Relaxed point defects in Ni7PtSi8 (P-1)

Each is one defect in a periodic cell, named by the atoms that it adds and removes. Nearby atoms may have rearranged, and its site needn't be the most stable one. Unless it was free, the lattice is the bulk crystal's, which may come from another functional.

Ga in place of one Ni atom (GaNi27Pt4Si32), relaxed in r2SCAN:
64
Lattice="-4.1587 3.8313 -6.7451 4.1483 -3.8359 -6.7494 -7.0043 -7.6241 -0.0017" pbc="T T T"
Si -3.31 -2.826 -12.652
Si -6.737 -6.675 -12.616
Si -3.802 -4.822 -10.955
Ni -2.574 -1.201 -10.967
Ni -1.33 1.157 -10.962
Ni -6.064 -5.054 -10.891
Ni -4.815 -2.636 -10.944
Si -0.3 -0.936 -10.931
Si -2.27 -7.209 -9.354
Ni -5.698 -8.793 -9.316
Si -6.738 -6.643 -9.268
Ni -4.479 -6.423 -9.319
Ni -2.189 -4.968 -9.279
Si -6.379 -3.425 -9.274
Si 1.324 -3.445 -9.301
Si -3.201 -2.864 -9.327
Ni -0.919 -2.607 -9.307
Si -2.855 0.439 -9.326
Si -4.248 -8.034 -7.676
Si -3.89 -4.741 -7.728
Si -0.533 -4.165 -7.709
Si -4.895 -0.391 -7.671
Pt -1.899 -8.841 -7.627
Ni -0.639 -6.446 -7.624
Ni -6.119 -5.009 -7.603
Ni 1.599 -5.026 -7.616
Si -8.324 -4.174 -7.574
Ni -4.872 -2.652 -7.606
Ni 2.817 -2.688 -7.595
Pt -2.544 -1.206 -7.59
Si -0.185 -1.022 -7.589
Ni -1.307 1.186 -7.607
Si -6.81 -6.646 -5.901
Pt -4.435 -6.437 -5.901
Ga -2.107 -4.968 -5.911
Ni -9.832 -4.94 -5.895
Si 1.29 -3.461 -5.911
Si -6.394 -3.427 -5.909
Si -3.312 -2.773 -5.854
Ni -0.945 -2.696 -5.885
Ni -8.604 -2.596 -5.882
Ni -6.367 -1.171 -5.871
Ni 1.296 -1.202 -5.875
Pt -5.104 1.208 -5.904
Si -2.128 -7.386 -5.796
Si -2.764 0.407 -5.824
Ni -6.123 -5.009 -4.23
Si -8.317 -4.173 -4.23
Ni -4.861 -2.631 -4.186
Ni -2.549 -1.224 -4.192
Si -0.292 -1.022 -4.227
Ni -1.311 1.165 -4.192
Si -4.118 -8.057 -4.142
Si -3.9 -4.721 -4.09
Si -0.537 -4.164 -4.103
Si -4.762 -0.403 -4.146
Si -6.716 -6.694 -2.581
Ni -2.191 -4.978 -2.578
Ni -5.684 -8.778 -2.541
Ni -4.433 -6.443 -2.522
Si -3.197 -2.8 -2.529
Ni -0.94 -2.579 -2.533
Si -3.681 -4.817 -0.859
Si -0.263 -0.94 -0.876

Ga in place of one Pt atom (GaNi28Pt3Si32), relaxed in r2SCAN:
64
Lattice="-4.1587 3.8313 -6.7451 4.1483 -3.8359 -6.7494 -7.0043 -7.6241 -0.0017" pbc="T T T"
Si -3.315 -2.813 -12.657
Si -6.741 -6.666 -12.624
Si -3.805 -4.838 -10.984
Ni -4.832 -2.64 -10.962
Ni -1.328 1.16 -10.964
Ni -6.068 -5.034 -10.937
Ni -2.591 -1.193 -10.94
Si -0.316 -0.948 -10.918
Si -3.227 -2.928 -9.4
Si -2.935 0.458 -9.368
Ni -5.694 -8.8 -9.33
Si -2.266 -7.22 -9.35
Si -6.727 -6.622 -9.277
Ni -4.464 -6.404 -9.313
Ni -2.183 -4.978 -9.284
Si 1.276 -3.457 -9.284
Si -6.357 -3.437 -9.271
Ni -0.959 -2.602 -9.217
Si -4.247 -8.027 -7.676
Si -4.936 -0.369 -7.697
Pt -1.9 -8.833 -7.596
Ni -0.652 -6.462 -7.624
Ni -6.073 -4.998 -7.612
Ni 1.573 -5.022 -7.613
Si -3.781 -4.759 -7.629
Si -8.283 -4.197 -7.584
Si -0.644 -4.212 -7.582
Ni 2.806 -2.68 -7.602
Ni -4.75 -2.637 -7.602
Ga -2.539 -1.263 -7.602
Si -0.121 -0.983 -7.597
Ni -1.323 1.12 -7.617
Ni -5.708 -8.821 -5.859
Si -6.837 -6.621 -5.896
Pt -4.469 -6.431 -5.9
Ni -2.174 -4.961 -5.896
Ni -9.833 -4.921 -5.902
Si 1.288 -3.459 -5.902
Si -6.349 -3.431 -5.919
Ni -8.585 -2.611 -5.891
Ni -0.954 -2.621 -5.926
Ni -6.345 -1.177 -5.879
Pt -5.102 1.21 -5.901
Si -2.139 -7.242 -5.827
Si -3.248 -2.902 -5.789
Si -2.755 0.446 -5.786
Ni -6.098 -5.004 -4.22
Si -3.822 -4.769 -4.159
Si -8.291 -4.165 -4.223
Si -0.646 -4.188 -4.239
Ni -4.837 -2.647 -4.179
Ni -2.558 -1.211 -4.212
Si -0.3 -1.007 -4.215
Ni -1.307 1.182 -4.153
Si -4.111 -8.053 -4.141
Si -4.765 -0.4 -4.127
Si -6.698 -6.677 -2.559
Ni -2.183 -4.994 -2.58
Ni -0.963 -2.578 -2.576
Ni -5.686 -8.776 -2.526
Ni -4.413 -6.441 -2.521
Si -3.208 -2.806 -2.528
Si -3.681 -4.823 -0.852
Si -0.289 -0.933 -0.88

Ga in place of one Si atom (GaNi28Pt4Si31), relaxed in r2SCAN:
64
Lattice="-4.1587 3.8313 -6.7451 4.1483 -3.8359 -6.7494 -7.0043 -7.6241 -0.0017" pbc="T T T"
Ga -6.765 -6.621 -12.6
Si -3.323 -2.801 -12.648
Si -3.802 -4.825 -10.973
Ni -2.602 -1.198 -10.961
Ni -6.051 -4.987 -10.881
Ni -4.821 -2.64 -10.93
Si -0.322 -0.943 -10.918
Ni -1.387 1.152 -10.871
Si -2.256 -7.206 -9.377
Ni -5.702 -8.794 -9.33
Si -6.712 -6.622 -9.286
Ni -4.457 -6.409 -9.316
Ni -2.192 -4.972 -9.29
Si 1.263 -3.46 -9.294
Si -6.378 -3.418 -9.254
Si -3.209 -2.871 -9.321
Ni -0.93 -2.625 -9.281
Si -2.927 0.418 -9.327
Si -4.237 -8.043 -7.684
Ni 2.768 -2.69 -7.685
Si -4.889 -0.39 -7.667
Pt -1.895 -8.809 -7.648
Ni -0.646 -6.444 -7.619
Ni -6.075 -5.004 -7.611
Ni 1.571 -5.023 -7.616
Si -3.783 -4.777 -7.627
Si -8.312 -4.176 -7.577
Si -0.649 -4.191 -7.584
Ni -4.833 -2.671 -7.596
Pt -2.548 -1.199 -7.583
Si -0.185 -1.012 -7.598
Ni -1.297 1.186 -7.626
Ni -5.706 -8.826 -5.878
Si -6.822 -6.62 -5.901
Pt -4.458 -6.449 -5.901
Ni -9.816 -4.975 -5.894
Ni -2.174 -4.973 -5.895
Si 1.308 -3.451 -5.911
Si -6.355 -3.437 -5.91
Si -3.22 -2.873 -5.866
Ni -8.532 -2.598 -5.9
Ni -0.93 -2.629 -5.884
Ni -6.35 -1.17 -5.875
Pt -5.111 1.213 -5.899
Si -2.119 -7.265 -5.827
Si -2.769 0.401 -5.819
Ni -6.087 -5.007 -4.221
Si -3.804 -4.766 -4.177
Si -8.304 -4.171 -4.239
Si -0.643 -4.194 -4.226
Ni -4.815 -2.655 -4.214
Ni -2.554 -1.223 -4.193
Si -0.292 -1.014 -4.218
Ni -1.31 1.164 -4.174
Si -4.111 -8.068 -4.136
Si -4.765 -0.412 -4.146
Si -6.7 -6.687 -2.567
Ni -2.188 -4.978 -2.565
Ni -0.956 -2.599 -2.558
Ni -5.697 -8.787 -2.527
Ni -4.42 -6.435 -2.53
Si -3.212 -2.804 -2.528
Si -0.288 -0.95 -0.882
Si -3.687 -4.816 -0.847
